Relaxed point defects in AlIn2GaAs4 (I-4)

Each is one defect in a periodic cell, named by the atoms that it adds and removes. Nearby atoms may have rearranged, and its site needn't be the most stable one. Unless it was free, the lattice is the bulk crystal's, which may come from another functional.

Si in place of one Ga atom (Al6As24Ga5In12Si, charge -1), relaxed in r2SCAN:
48
Lattice="2.9481 -8.8443 -5.8579 2.9481 8.8443 -5.8579 8.8443 -2.9481 5.8579" pbc="T T T"
In 5.925 -2.943 -8.841
In 5.874 2.958 -8.762
As 7.511 -4.427 -7.317
As 4.314 -1.474 -7.321
As 10.193 -1.492 -7.347
As 7.549 1.507 -7.325
As 4.279 4.452 -7.297
Al 8.883 -2.956 -5.867
In 5.952 0.015 -5.869
In 5.838 -5.855 -5.833
Al 2.974 2.968 -5.843
As 7.345 -7.498 -4.398
As 10.335 -4.282 -4.389
As 4.376 -4.236 -4.369
As 7.399 -1.639 -4.413
As 13.28 -1.623 -4.406
As 4.496 1.656 -4.391
As 10.359 1.657 -4.445
As 4.466 7.522 -4.437
As 7.272 4.125 -4.304
In 8.92 0.001 -2.993
In 8.794 5.824 -3.039
Ga 5.9 -8.837 -2.916
In 8.827 -5.898 -2.929
Ga 11.822 -2.952 -2.926
Ga 5.899 -2.929 -2.929
In 2.951 0.02 -2.944
Si 5.07 2.133 -2.073
As 10.48 -7.353 -1.477
As 7.228 -4.398 -1.483
As 4.569 -1.48 -1.484
As 10.504 -1.473 -1.46
As 7.294 1.439 -1.481
As 1.301 1.498 -1.476
As 10.476 4.449 -1.493
In 8.859 -8.847 -0.036
Al 11.784 -5.866 0
Al 5.874 -5.8 0.032
In 3.064 -3.016 0.043
In 8.816 -2.905 -0.008
Al 0.017 0.002 -0.015
Al 5.867 0.047 -0.047
In 8.873 2.974 -0.024
As 10.297 -4.545 1.436
As 7.32 -1.303 1.449
As 10.308 1.314 1.455
Ga 8.858 -5.886 2.929
Ga 8.812 -0.007 2.918

Si in place of one Ga atom (Al16As64Ga15In32Si, charge +1), relaxed in r2SCAN:
128
Lattice="0 -11.7924 -11.7157 -11.7924 0 -11.7157 11.7924 0 -11.7157" pbc="T T T"
As 1.627 -10.332 -30.762
Al 2.942 -8.881 -29.29
As 4.427 -10.169 -27.827
As -1.437 -10.141 -27.784
As 1.438 -7.555 -27.786
In 8.846 -11.791 -26.354
Si -0.001 -8.848 -26.367
In 2.952 -5.885 -26.323
As -4.589 -10.313 -24.899
As 1.293 -10.272 -24.94
As 7.22 -10.312 -24.892
As -1.293 -7.422 -24.94
As 4.587 -7.379 -24.902
As 1.317 -4.402 -24.896
Al 0.032 -5.906 -23.45
Al -0.032 -11.788 -23.45
In -2.96 -8.876 -23.419
In -8.847 -8.849 -23.422
In 2.958 -8.816 -23.422
In 8.848 -8.844 -23.423
In -2.945 -2.945 -23.419
In 2.953 -2.945 -23.416
As -7.363 -10.473 -21.969
As -1.466 -10.471 -21.962
As 4.425 -10.471 -21.979
As 10.327 -10.475 -21.972
As -4.426 -7.222 -21.975
As 1.465 -7.223 -21.962
As 7.363 -7.221 -21.971
As -1.463 -4.595 -21.99
As 4.432 -4.578 -21.973
As 1.462 -1.324 -21.97
Ga 2.943 -11.789 -20.516
Ga 8.849 -11.79 -20.508
In -5.905 -8.848 -20.487
In -0.002 -8.846 -20.48
In 5.902 -8.845 -20.489
Ga -2.944 -5.901 -20.514
Ga 2.955 -5.894 -20.509
In 0.002 -2.957 -20.498
In 5.895 -2.951 -20.495
In -5.897 -2.95 -20.492
As -4.269 -10.326 -19.037
As 1.628 -10.33 -19.036
As 7.542 -10.329 -19.016
As -7.543 -7.365 -19.014
As -1.629 -7.362 -19.034
As 4.268 -7.367 -19.038
As 10.165 -7.365 -19.048
As -4.265 -4.432 -19.04
As 1.626 -4.437 -19.037
As 7.523 -4.432 -19.038
As -1.623 -1.46 -19.027
As 4.27 -1.47 -19.036
Al -2.946 -8.848 -17.583
Al 2.946 -8.846 -17.583
Al 8.852 -8.816 -17.575
In -5.89 -5.9 -17.565
In 0.002 -5.901 -17.562
In 5.891 -5.894 -17.573
In 11.759 -5.89 -17.568
Al -2.943 -2.953 -17.581
Al 2.956 -2.96 -17.588
In -5.901 -0.001 -17.565
In 0.034 -0.014 -17.566
As -1.482 -10.166 -16.112
As 4.41 -10.168 -16.114
As -4.409 -7.524 -16.114
As 1.483 -7.528 -16.112
As 7.367 -7.527 -16.112
As -7.384 -4.277 -16.117
As -1.481 -4.274 -16.112
As 4.415 -4.276 -16.11
As 10.305 -4.258 -16.109
As -4.408 -1.622 -16.117
As 1.489 -1.645 -16.107
As 7.38 -1.628 -16.111
Ga -5.881 -8.847 -14.655
Ga 0 -8.846 -14.654
Ga 5.88 -8.845 -14.654
In 8.831 -5.891 -14.665
Ga 0.004 -2.967 -14.651
Ga 5.897 -2.951 -14.657
Ga -5.896 -2.949 -14.655
In 2.963 -0.011 -14.664
In -2.945 -5.899 -14.634
In 2.947 -5.902 -14.637
In -8.848 -0.001 -14.635
In -2.953 -0.014 -14.603
As 1.32 -10.311 -13.179
As -1.319 -7.382 -13.18
As 4.571 -7.381 -13.175
As -4.575 -4.415 -13.182
As 1.324 -4.421 -13.173
As 7.222 -4.42 -13.172
As -7.219 -1.485 -13.182
As -1.318 -1.5 -13.179
As 4.572 -1.483 -13.172
As 10.469 -1.48 -13.176
Al -5.891 -5.894 -11.724
Al 0 -5.903 -11.726
Al 5.893 -5.902 -11.724
In -2.954 -2.958 -11.698
In 2.946 -2.955 -11.702
Al -5.903 -0.008 -11.722
Al 5.9 0.001 -11.725
As 1.467 -7.219 -10.253
As -1.461 -4.578 -10.255
As -4.432 -1.324 -10.255
As 1.463 -1.306 -10.273
As 4.431 -4.582 -10.248
As 7.363 -1.32 -10.248
In 0.001 -8.848 -8.79
Ga -2.954 -5.891 -8.802
Ga 2.944 -5.903 -8.791
In -0.002 -2.944 -8.782
Ga -8.839 -0.012 -8.801
Ga -2.956 -0.006 -8.793
As 1.623 -4.441 -7.312
As -1.627 -1.464 -7.322
As 4.264 -1.467 -7.325
Al -2.954 -2.944 -5.874
Al 2.944 -2.948 -5.868
In -5.889 -0.009 -5.858
In -0.002 0 -5.847
As 1.482 -1.627 -4.398
Ga -0.004 -2.934 -2.938
Al 0.002 0 -0.011
